Relaxed structures from a DFT study of these cases:
- Nb on Ni's site in NiAl (Pm-3m)
- Nb on Al's site in NiAl (Pm-3m)

They can include metastable forms and reference structures, such as a clean host or a free molecule. Learned potentials proposed many of the starting structures, and made any amorphous part.

A periodic cell (Al108NbNi107), relaxed in r2SCAN:
216
Lattice="8.5921 8.5921 8.5921 -8.5921 8.5921 -8.5921 -8.5921 -8.5921 8.5921" pbc="T T T"
Al -7.091 7.091 -7.091
Ni -8.592 5.699 -5.699
Ni -5.71 5.71 -5.71
Ni -5.699 8.592 -5.699
Al -10.028 4.286 -4.286
Al -7.157 4.286 -4.286
Al -4.296 4.296 -4.296
Al -7.155 7.155 -4.283
Al -4.286 7.157 -4.286
Al -4.286 10.028 -4.286
Ni -11.454 2.861 -2.861
Ni -8.592 2.86 -2.86
Ni -5.73 2.861 -2.861
Ni -2.882 2.882 -2.882
Ni -8.592 5.723 -2.86
Ni -5.731 5.731 -2.862
Ni -2.861 5.73 -2.861
Ni -5.723 8.592 -2.86
Ni -2.86 8.592 -2.86
Ni -2.861 11.454 -2.861
Al -1.501 1.501 -1.501
Al -12.875 1.438 -1.438
Al -10.024 1.429 -1.429
Al -7.16 1.429 -1.429
Al -4.309 1.438 -1.438
Al -10.023 4.296 -1.431
Al -7.161 4.296 -1.431
Al -4.306 4.306 -1.436
Al -1.438 4.309 -1.438
Al -7.164 7.164 -1.432
Al -4.296 7.161 -1.431
Al -1.429 7.16 -1.429
Al -4.296 10.023 -1.431
Al -1.429 10.024 -1.429
Al -1.438 12.875 -1.438
Ni -14.3 0 0
Ni -11.488 0 0
Ni -8.592 0 0
Ni -5.697 0 0
Ni -2.884 0 0
Nb 0 0 0
Ni -11.452 2.869 0
Ni -8.592 2.863 0
Ni -5.732 2.869 0
Ni -2.893 2.893 0
Ni 0 2.884 0
Ni -8.592 5.729 0
Ni -5.732 5.732 0
Ni -2.869 5.732 0
Ni 0 5.697 0
Ni -5.729 8.592 0
Ni -2.863 8.592 0
Ni 0 8.592 0
Ni -2.869 11.452 0
Ni 0 11.488 0
Ni 0 14.3 0
Al -12.875 -1.438 1.438
Al -10.024 -1.429 1.429
Al -7.16 -1.429 1.429
Al -4.309 -1.438 1.438
Al -12.875 1.438 1.438
Al -10.024 1.429 1.429
Al -7.16 1.429 1.429
Al -4.309 1.438 1.438
Al -10.023 4.296 1.431
Al -7.161 4.296 1.431
Al -4.306 4.306 1.436
Al -1.438 4.309 1.438
Al 1.438 4.309 1.438
Al -7.164 7.164 1.432
Al -4.296 7.161 1.431
Al -1.429 7.16 1.429
Al 1.429 7.16 1.429
Al -4.296 10.023 1.431
Al -1.429 10.024 1.429
Al 1.429 10.024 1.429
Al -1.438 12.875 1.438
Al 1.438 12.875 1.438
Al -1.501 -1.501 1.501
Al -1.501 1.501 1.501
Al 1.501 1.501 1.501
Ni -11.454 -2.861 2.861
Ni -8.592 -2.86 2.86
Ni -5.73 -2.861 2.861
Ni -2.882 -2.882 2.882
Ni -11.452 0 2.869
Ni -8.592 0 2.863
Ni -5.732 0 2.869
Ni -2.893 0 2.893
Ni 0 0 2.884
Ni -11.454 2.861 2.861
Ni -8.592 2.86 2.86
Ni -5.73 2.861 2.861
Ni -2.882 2.882 2.882
Ni 0 2.893 2.893
Ni 2.882 2.882 2.882
Ni -8.592 5.723 2.86
Ni -5.731 5.731 2.862
Ni -2.861 5.73 2.861
Ni 0 5.732 2.869
Ni 2.861 5.73 2.861
Ni -5.723 8.592 2.86
Ni -2.86 8.592 2.86
Ni 0 8.592 2.863
Ni 2.86 8.592 2.86
Ni -2.861 11.454 2.861
Ni 0 11.452 2.869
Ni 2.861 11.454 2.861
Al -10.028 -4.286 4.286
Al -7.157 -4.286 4.286
Al -4.296 -4.296 4.296
Al -10.023 -1.431 4.296
Al -7.161 -1.431 4.296
Al -4.306 -1.436 4.306
Al -1.438 -1.438 4.309
Al -10.023 1.431 4.296
Al -7.161 1.431 4.296
Al -4.306 1.436 4.306
Al -1.438 1.438 4.309
Al 1.438 1.438 4.309
Al -10.028 4.286 4.286
Al -7.157 4.286 4.286
Al -4.296 4.296 4.296
Al -1.436 4.306 4.306
Al 1.436 4.306 4.306
Al 4.296 4.296 4.296
Al -7.155 7.155 4.283
Al -4.286 7.157 4.286
Al -1.431 7.161 4.296
Al 1.431 7.161 4.296
Al 4.286 7.157 4.286
Al -4.286 10.028 4.286
Al -1.431 10.023 4.296
Al 1.431 10.023 4.296
Al 4.286 10.028 4.286
Ni -8.592 -5.699 5.699
Ni -5.71 -5.71 5.71
Ni -8.592 -2.86 5.723
Ni -5.731 -2.862 5.731
Ni -2.861 -2.861 5.73
Ni -8.592 0 5.729
Ni -5.732 0 5.732
Ni -2.869 0 5.732
Ni 0 0 5.697
Ni -8.592 2.86 5.723
Ni -5.731 2.862 5.731
Ni -2.861 2.861 5.73
Ni 0 2.869 5.732
Ni 2.861 2.861 5.73
Ni -8.592 5.699 5.699
Ni -5.71 5.71 5.71
Ni -2.862 5.731 5.731
Ni 0 5.732 5.732
Ni 2.862 5.731 5.731
Ni 5.71 5.71 5.71
Ni -5.699 8.592 5.699
Ni -2.86 8.592 5.723
Ni 0 8.592 5.729
Ni 2.86 8.592 5.723
Ni 5.699 8.592 5.699
Al -7.091 -7.091 7.091
Al -7.091 7.091 7.091
Al 7.091 7.091 7.091
Al -7.155 -4.283 7.155
Al -4.286 -4.286 7.157
Al -7.164 -1.432 7.164
Al -4.296 -1.431 7.161
Al -1.429 -1.429 7.16
Al -7.164 1.432 7.164
Al -4.296 1.431 7.161
Al -1.429 1.429 7.16
Al 1.429 1.429 7.16
Al -7.155 4.283 7.155
Al -4.286 4.286 7.157
Al -1.431 4.296 7.161
Al 1.431 4.296 7.161
Al 4.286 4.286 7.157
Al -4.283 7.155 7.155
Al -1.432 7.164 7.164
Al 1.432 7.164 7.164
Al 4.283 7.155 7.155
Ni -5.699 -5.699 8.592
Ni -5.723 -2.86 8.592
Ni -2.86 -2.86 8.592
Ni -5.729 0 8.592
Ni -2.863 0 8.592
Ni 0 0 8.592
Ni -5.723 2.86 8.592
Ni -2.86 2.86 8.592
Ni 0 2.863 8.592
Ni 2.86 2.86 8.592
Ni -5.699 5.699 8.592
Ni -2.86 5.723 8.592
Ni 0 5.729 8.592
Ni 2.86 5.723 8.592
Ni 5.699 5.699 8.592
Al -4.286 -4.286 10.028
Al -4.296 -1.431 10.023
Al -1.429 -1.429 10.024
Al -4.296 1.431 10.023
Al -1.429 1.429 10.024
Al 1.429 1.429 10.024
Al -4.286 4.286 10.028
Al -1.431 4.296 10.023
Al 1.431 4.296 10.023
Al 4.286 4.286 10.028
Ni -2.861 -2.861 11.454
Ni -2.869 0 11.452
Ni 0 0 11.488
Ni -2.861 2.861 11.454
Ni 0 2.869 11.452
Ni 2.861 2.861 11.454
Al -1.438 -1.438 12.875
Al -1.438 1.438 12.875
Al 1.438 1.438 12.875
Ni 0 0 14.3

A periodic cell (Al107NbNi108), relaxed in r2SCAN:
216
Lattice="8.5921 8.5921 8.5921 -8.5921 8.5921 -8.5921 -8.5921 -8.5921 8.5921" pbc="T T T"
Ni -5.711 8.575 -5.711
Al -7.16 7.154 -4.29
Al -4.286 7.15 -4.286
Al -4.29 10.024 -4.29
Ni -8.593 2.865 -2.864
Ni -5.727 2.865 -2.864
Ni -8.592 5.724 -2.86
Ni -5.728 5.724 -2.86
Ni -2.864 5.728 -2.864
Ni -5.72 8.584 -2.852
Ni -2.86 8.592 -2.86
Ni -2.86 11.456 -2.86
Al -10.02 1.432 -1.431
Al -4.3 1.432 -1.431
Al -10.021 4.297 -1.433
Al -7.16 4.295 -1.431
Al -4.299 4.297 -1.433
Al -1.442 4.306 -1.442
Al -7.16 7.161 -1.428
Al -4.295 7.159 -1.429
Al -1.433 7.163 -1.433
Al -4.297 10.024 -1.428
Al -1.431 10.024 -1.431
Al -1.433 12.885 -1.433
Ni -8.587 -0.001 -0.001
Ni -5.734 -0.001 -0.001
Ni -11.444 2.872 -0.008
Ni -8.587 2.865 -0.001
Ni -5.734 2.865 -0.001
Ni -2.876 2.872 -0.008
Ni -0.017 2.881 -0.017
Ni -8.593 5.728 -0.001
Ni -5.727 5.728 -0.001
Ni -2.868 5.732 0
Ni -0.008 5.74 -0.008
Ni -5.727 8.591 0.005
Ni -2.864 8.591 -0.001
Ni -0.001 8.598 -0.001
Ni -2.864 11.457 -0.001
Ni -0.001 11.451 -0.001
Ni -0.008 14.308 -0.008
Al -10.02 -1.431 1.432
Al -4.3 -1.431 1.432
Al -12.85 1.432 1.432
Al -10.021 1.432 1.432
Al -7.16 1.432 1.432
Al -4.299 1.432 1.432
Al -1.47 1.432 1.432
Nb 1.432 1.432 1.432
Al -10.02 4.295 1.432
Al -7.16 4.299 1.432
Al -4.3 4.295 1.432
Al -1.438 4.302 1.432
Al 1.432 4.334 1.432
Al -7.16 7.157 1.432
Al -4.297 7.161 1.432
Al -1.431 7.164 1.432
Al 1.432 7.163 1.432
Al -4.293 10.024 1.432
Al -1.435 10.024 1.432
Al 1.432 10.024 1.432
Al -1.431 12.884 1.432
Al 1.432 12.885 1.432
Al 1.432 15.714 1.432
Ni -8.593 -2.864 2.865
Ni -5.727 -2.864 2.865
Ni -11.444 -0.008 2.872
Ni -8.587 -0.001 2.865
Ni -5.734 -0.001 2.865
Ni -2.876 -0.008 2.872
Ni -0.017 -0.017 2.881
Ni -11.444 2.872 2.872
Ni -8.587 2.865 2.865
Ni -5.734 2.865 2.865
Ni -2.876 2.872 2.872
Ni -0.017 2.881 2.881
Ni 2.881 2.881 2.881
Ni -8.593 5.728 2.865
Ni -5.727 5.728 2.865
Ni -2.868 5.732 2.864
Ni -0.008 5.74 2.872
Ni 2.872 5.74 2.872
Ni -5.727 8.591 2.859
Ni -2.864 8.591 2.865
Ni -0.001 8.598 2.865
Ni 2.865 8.598 2.865
Ni -2.864 11.457 2.865
Ni -0.001 11.451 2.865
Ni 2.865 11.451 2.865
Ni -0.008 14.308 2.872
Ni 2.872 14.308 2.872
Al -10.021 -1.433 4.297
Al -7.16 -1.431 4.295
Al -4.299 -1.433 4.297
Al -1.442 -1.442 4.306
Al -10.02 1.432 4.295
Al -7.16 1.432 4.299
Al -4.3 1.432 4.295
Al -1.438 1.432 4.302
Al 1.432 1.432 4.334
Al -10.021 4.297 4.297
Al -7.16 4.295 4.295
Al -4.299 4.297 4.297
Al -1.442 4.306 4.306
Al 1.432 4.302 4.302
Al 4.306 4.306 4.306
Al -7.16 7.161 4.292
Al -4.295 7.159 4.293
Al -1.433 7.163 4.297
Al 1.432 7.164 4.295
Al 4.297 7.163 4.297
Al -4.297 10.024 4.292
Al -1.431 10.024 4.295
Al 1.432 10.024 4.299
Al 4.295 10.024 4.295
Al -1.433 12.885 4.297
Al 1.432 12.884 4.295
Al 4.297 12.885 4.297
Ni -8.592 -2.86 5.724
Ni -5.728 -2.86 5.724
Ni -2.864 -2.864 5.728
Ni -8.593 -0.001 5.728
Ni -5.727 -0.001 5.728
Ni -2.868 0 5.732
Ni -0.008 -0.008 5.74
Ni -8.593 2.865 5.728
Ni -5.727 2.865 5.728
Ni -2.868 2.864 5.732
Ni -0.008 2.872 5.74
Ni 2.872 2.872 5.74
Ni -8.592 5.724 5.724
Ni -5.728 5.724 5.724
Ni -2.864 5.728 5.728
Ni 0 5.732 5.732
Ni 2.864 5.732 5.732
Ni 5.728 5.728 5.728
Ni -5.72 8.584 5.716
Ni -2.86 8.592 5.724
Ni -0.001 8.591 5.728
Ni 2.865 8.591 5.728
Ni 5.724 8.592 5.724
Ni -2.86 11.456 5.724
Ni 5.724 11.456 5.724
Al -7.16 -4.29 7.154
Al -4.286 -4.286 7.15
Al -7.16 -1.428 7.161
Al -4.295 -1.429 7.159
Al -1.433 -1.433 7.163
Al -7.16 1.432 7.157
Al -4.297 1.432 7.161
Al -1.431 1.432 7.164
Al 1.432 1.432 7.163
Al -7.16 4.292 7.161
Al -4.295 4.293 7.159
Al -1.433 4.297 7.163
Al 1.432 4.295 7.164
Al 4.297 4.297 7.163
Al -7.16 7.154 7.154
Al -4.286 7.15 7.15
Al -1.429 7.159 7.159
Al 1.432 7.161 7.161
Al 4.293 7.159 7.159
Al 7.15 7.15 7.15
Al -4.29 10.024 7.154
Al 1.432 10.024 7.157
Al 7.154 10.024 7.154
Ni -5.711 -5.711 8.575
Ni -5.72 -2.852 8.584
Ni -2.86 -2.86 8.592
Ni -5.727 0.005 8.591
Ni -2.864 -0.001 8.591
Ni -0.001 -0.001 8.598
Ni -5.727 2.859 8.591
Ni -2.864 2.865 8.591
Ni -0.001 2.865 8.598
Ni 2.865 2.865 8.598
Ni -5.72 5.716 8.584
Ni -2.86 5.724 8.592
Ni -0.001 5.728 8.591
Ni 2.865 5.728 8.591
Ni 5.724 5.724 8.592
Ni -5.711 8.575 8.575
Ni -2.852 8.584 8.584
Ni 5.716 8.584 8.584
Ni 8.575 8.575 8.575
Al -4.29 -4.29 10.024
Al -4.297 -1.428 10.024
Al -1.431 -1.431 10.024
Al -4.293 1.432 10.024
Al -1.435 1.432 10.024
Al 1.432 1.432 10.024
Al -4.297 4.292 10.024
Al -1.431 4.295 10.024
Al 1.432 4.299 10.024
Al 4.295 4.295 10.024
Al -4.29 7.154 10.024
Al 1.432 7.157 10.024
Al 7.154 7.154 10.024
Ni -2.86 -2.86 11.456
Ni -2.864 -0.001 11.457
Ni -0.001 -0.001 11.451
Ni -2.864 2.865 11.457
Ni -0.001 2.865 11.451
Ni 2.865 2.865 11.451
Ni -2.86 5.724 11.456
Ni 5.724 5.724 11.456
Al -1.433 -1.433 12.885
Al -1.431 1.432 12.884
Al 1.432 1.432 12.885
Al -1.433 4.297 12.885
Al 1.432 4.295 12.884
Al 4.297 4.297 12.885
Ni -0.008 -0.008 14.308
Ni -0.008 2.872 14.308
Ni 2.872 2.872 14.308
Al 1.432 1.432 15.714
